Relaxed crystal structures

Bi3PtO7 (C2221), relaxed in r2SCAN+rVV10:
{"group": "C222_1", "cell": {"a": 7.742, "b": 10.592, "c": 7.505}, "sites": [["Bi", "4a", 0.0181, 0, 0], ["Bi", "8c", 0.2352, 0.2653, 0.7536], ["Pt", "4a", 0.4991, 0, 0], ["O", "4b", 0, 0.1366, 0.25], ["O", "4b", 0, 0.5665, 0.25], ["O", "4b", 0, 0.8587, 0.25], ["O", "8c", 0.1884, 0.3739, 0.0301], ["O", "8c", 0.1973, 0.3777, 0.4717]]}

Au2TlBi2 (C2/m), relaxed in r2SCAN+rVV10:
{"group": "C2/m", "cell": {"a": 12.374, "b": 4.589, "c": 5.075, "beta": 111.19}, "sites": [["Au", "4i", 0.2129, 0, 0.8397], ["Tl", "2a", 0, 0, 0], ["Bi", "4i", 0.3723, 0, 0.4895]]}

Au2TlBi2 (P4/nmm), relaxed in r2SCAN+rVV10:
{"group": "P4/nmm", "origin": 2, "cell": {"a": 4.877, "c": 11.602}, "sites": [["Tl", "2c", 0.25, 0.25, 0.2314], ["Au", "2a", 0.75, 0.25, 0], ["Au", "2c", 0.25, 0.25, 0.6332], ["Bi", "2b", 0.75, 0.25, 0.5], ["Bi", "2c", 0.25, 0.25, 0.8704]]}

Rh3Sn2S2 (R-3m), relaxed in r2SCAN+rVV10:
{"group": "R-3m", "cell": {"a": 5.663, "c": 13.26}, "sites": [["Rh", "9d", 0.5, 0, 0.5], ["Sn", "3a", 0, 0, 0], ["Sn", "3b", 0, 0, 0.5], ["S", "6c", 0, 0, 0.2885]]}

La3N2 (P-3m1), relaxed in r2SCAN+rVV10:
{"group": "P-3m1", "cell": {"a": 3.715, "c": 9.617}, "sites": [["La", "1a", 0, 0, 0], ["La", "2d", "1/3", "2/3", 0.3018], ["N", "2d", "1/3", "2/3", 0.8284]]}

La3N2 (C2/m), relaxed in r2SCAN+rVV10:
{"group": "C2/m", "cell": {"a": 6.487, "b": 11.17, "c": 6.552, "beta": 110.03}, "sites": [["La", "4i", 0.2694, 0, 0.258], ["La", "8j", 0.2448, 0.3423, 0.2711], ["N", "2b", 0, 0.5, 0], ["N", "2c", 0, 0, 0.5], ["N", "4h", 0, 0.3388, 0.5]]}

V3CAs (Cmcm), relaxed in r2SCAN+rVV10:
{"group": "Cmcm", "cell": {"a": 3.124, "b": 9.979, "c": 7.627}, "sites": [["V", "4c", 0, 0.0454, 0.25], ["V", "8f", 0, 0.3726, 0.0518], ["C", "4a", 0, 0, 0], ["As", "4c", 0, 0.7421, 0.25]]}

V3GaC (Cmcm), relaxed in r2SCAN+rVV10:
{"group": "Cmcm", "cell": {"a": 2.967, "b": 10.124, "c": 7.921}, "sites": [["V", "4c", 0, 0.0399, 0.25], ["V", "8f", 0, 0.3711, 0.0414], ["C", "4a", 0, 0, 0], ["Ga", "4c", 0, 0.7456, 0.25]]}

LaPt4Ga6 (P-6m2), relaxed in r2SCAN+rVV10:
{"group": "P-6m2", "cell": {"a": 7.33, "c": 4.04}, "sites": [["La", "1a", 0, 0, 0], ["Pt", "1c", "1/3", "2/3", 0], ["Pt", "3k", 0.797, 0.203, 0.5], ["Ga", "3j", 0.5332, 0.4668, 0], ["Ga", "3k", 0.1984, 0.8016, 0.5]]}
